Relaxed structures from a DFT study of the gas-phase ligand exchange ScCl3 + SiH3N(CH3)2 → Sc(N(CH3)2)Cl2 + SiH3Cl

They can include metastable forms and fragments. Learned potentials proposed many of the starting structures.

The reactants' complex (2 C, 3 Cl, 9 H, 1 N, 1 Sc and 1 Si atoms, singlet), relaxed in ωB97X-D3(BJ):
17
pbc="F F F"
Sc 0.82 -1.119 1.495
Cl 0.233 0.046 3.395
Cl -0.215 -3.151 1.191
Cl 2.98 -0.931 0.715
C 0.261 1.565 0.18
H -0.14 1.878 1.154
H 1.355 1.668 0.199
H -0.15 2.222 -0.606
N -0.1 0.148 -0.077
C -1.566 -0.054 0.047
H -2.111 0.642 -0.611
H -1.824 -1.087 -0.225
H -1.88 0.122 1.088
Si 0.493 -0.394 -1.683
H 1.785 0.266 -1.944
H -0.527 0.047 -2.671
H 0.585 -1.867 -1.648
